Relaxed structures: Cmcm NiB(010) on P3121 Te(10-10)

6 cells of NiB(010) on 2 of Te(10-10), with [100] along [0001]; the film is strained by +2.3% and +0.6% in the plane and −0.9% along its normal. The learned potential PET-MAD placed the film on the substrate, for up to three pairs of terminations. DFT then relaxed up to 6 Å on each side of the interface, with the rest of the substrate held and the rest of the film rigid, and the same atoms of each slab alone.

The interface (36 B, 36 Ni and 36 Te atoms), relaxed in r2SCAN+rVV10:
108
Lattice="0 5.9503 0 -8.9331 0 0 0 0 46.08" pbc="T T F"
Te -6.184 5.838 6.716
Te -1.718 5.838 6.716
Te -7.864 1.902 7.629
Te -3.398 1.902 7.629
Te -6.116 3.876 8.741
Te -1.65 3.876 8.741
Te -8.361 5.936 10.637
Te -3.894 5.936 10.637
Te -5.651 1.983 11.65
Te -1.185 1.983 11.65
Te -8.341 3.967 12.676
Te -3.874 3.967 12.676
Te -6.107 0 14.492
Te -1.641 0 14.492
Te -7.885 1.983 15.518
Te -3.418 1.983 15.518
Te -6.107 3.967 16.544
Te -1.641 3.967 16.544
Te -8.341 0 18.36
Te -3.874 0 18.36
Te -5.651 1.983 19.387
Te -1.185 1.983 19.387
Te -8.341 3.967 20.413
Te -3.874 3.967 20.413
Te -6.107 0 22.229
Te -1.641 0 22.229
Te -7.885 1.983 23.255
Te -3.418 1.983 23.255
Te -6.126 3.983 24.276
Te -1.608 4.053 24.429
Te -4.258 0.793 25.75
Te -8.747 0.061 25.958
Te -1.856 1.664 26.951
Te -6.227 1.056 28.514
Te -8.803 3.964 28.452
Te -3.596 4.159 28.474
Ni -4.773 2.487 30.214
Ni -7.666 5.524 30.235
Ni -4.816 5.555 30.25
Ni -1.776 5.609 30.227
Ni -7.687 2.433 30.278
Ni -1.73 2.356 30.267
B -3.244 1.025 30.815
B -0.273 1 30.809
B -3.261 3.997 30.762
B -0.264 3.968 30.781
B -6.225 1.031 30.886
B -6.23 4 30.897
B -7.721 3.989 31.745
B -4.734 3.998 31.747
B -1.764 3.992 31.666
B -7.736 1 31.802
B -4.711 1.037 31.791
B -1.762 0.996 31.783
Ni -3.252 2.519 32.342
Ni -3.259 5.47 32.346
Ni -0.271 5.461 32.342
Ni -6.22 2.503 32.38
Ni -0.27 2.495 32.362
Ni -6.228 5.491 32.386
Ni -4.73 1.019 33.85
Ni -1.764 1.01 33.843
Ni -7.723 3.989 33.838
Ni -4.735 3.995 33.837
Ni -1.763 3.992 33.822
Ni -7.72 1.011 33.853
B -6.228 2.505 34.417
B -3.249 2.512 34.402
B -0.275 2.508 34.407
B -6.228 5.479 34.418
B -3.25 5.472 34.403
B -0.274 5.471 34.405
B -7.717 2.503 35.394
B -4.74 2.503 35.394
B -1.762 2.503 35.394
B -7.717 5.478 35.394
B -4.74 5.478 35.394
B -1.762 5.478 35.394
Ni -6.23 1.016 35.951
Ni -3.252 1.016 35.951
Ni -0.274 1.016 35.951
Ni -6.23 3.991 35.951
Ni -3.252 3.991 35.951
Ni -0.274 3.991 35.951
Ni -7.717 2.504 37.425
Ni -4.739 2.504 37.425
Ni -1.762 2.504 37.425
Ni -7.717 5.479 37.425
Ni -4.739 5.479 37.425
Ni -1.762 5.479 37.425
B -6.228 1.019 38.031
B -3.251 1.019 38.031
B -0.273 1.019 38.031
B -6.228 3.994 38.031
B -3.251 3.994 38.031
B -0.273 3.994 38.031
B -7.717 1.017 39.038
B -4.739 1.017 39.038
B -1.762 1.017 39.038
B -7.717 3.993 39.038
B -4.739 3.993 39.038
B -1.762 3.993 39.038
Ni -6.229 2.508 39.435
Ni -3.251 2.508 39.435
Ni -0.273 2.508 39.435
Ni -6.229 5.484 39.435
Ni -3.251 5.484 39.435
Ni -0.273 5.484 39.435

The strained slab of Cmcm NiB(010) alone (36 B and 36 Ni atoms), relaxed in r2SCAN+rVV10:
72
Lattice="0 5.9503 0 -8.9331 0 0 0 0 22.4" pbc="T T F"
Ni -7.73 2.514 6.661
Ni -4.752 2.514 6.661
Ni -1.774 2.514 6.661
Ni -7.73 5.489 6.661
Ni -4.752 5.489 6.661
Ni -1.774 5.489 6.661
B -6.241 1.026 7.032
B -3.263 1.026 7.032
B -0.285 1.026 7.032
B -6.241 4.001 7.032
B -3.263 4.001 7.032
B -0.285 4.001 7.032
B -7.73 1.026 8.047
B -4.752 1.026 8.047
B -1.774 1.026 8.047
B -7.73 4.001 8.047
B -4.752 4.001 8.047
B -1.774 4.001 8.047
Ni -6.241 2.514 8.671
Ni -3.263 2.514 8.671
Ni -0.285 2.514 8.671
Ni -6.241 5.489 8.671
Ni -3.263 5.489 8.671
Ni -0.285 5.489 8.671
Ni -7.729 1.026 10.132
Ni -4.752 1.026 10.132
Ni -1.774 1.026 10.132
Ni -7.729 4.001 10.132
Ni -4.752 4.001 10.132
Ni -1.774 4.001 10.132
B -6.241 2.513 10.708
B -3.263 2.513 10.708
B -0.285 2.513 10.708
B -6.241 5.489 10.708
B -3.263 5.489 10.708
B -0.285 5.489 10.708
B -7.73 2.513 11.693
B -4.752 2.513 11.693
B -1.774 2.513 11.693
B -7.73 5.488 11.693
B -4.752 5.488 11.693
B -1.774 5.488 11.693
Ni -6.242 1.026 12.25
Ni -3.264 1.026 12.25
Ni -0.287 1.026 12.25
Ni -6.242 4.001 12.25
Ni -3.264 4.001 12.25
Ni -0.287 4.001 12.25
Ni -7.73 2.514 13.724
Ni -4.752 2.514 13.724
Ni -1.774 2.514 13.724
Ni -7.73 5.489 13.724
Ni -4.752 5.489 13.724
Ni -1.774 5.489 13.724
B -6.241 1.029 14.33
B -3.263 1.029 14.33
B -0.285 1.029 14.33
B -6.241 4.004 14.33
B -3.263 4.004 14.33
B -0.285 4.004 14.33
B -7.729 1.027 15.338
B -4.752 1.027 15.338
B -1.774 1.027 15.338
B -7.729 4.002 15.338
B -4.752 4.002 15.338
B -1.774 4.002 15.338
Ni -6.241 2.518 15.734
Ni -3.263 2.518 15.734
Ni -0.286 2.518 15.734
Ni -6.241 5.493 15.734
Ni -3.263 5.493 15.734
Ni -0.286 5.493 15.734
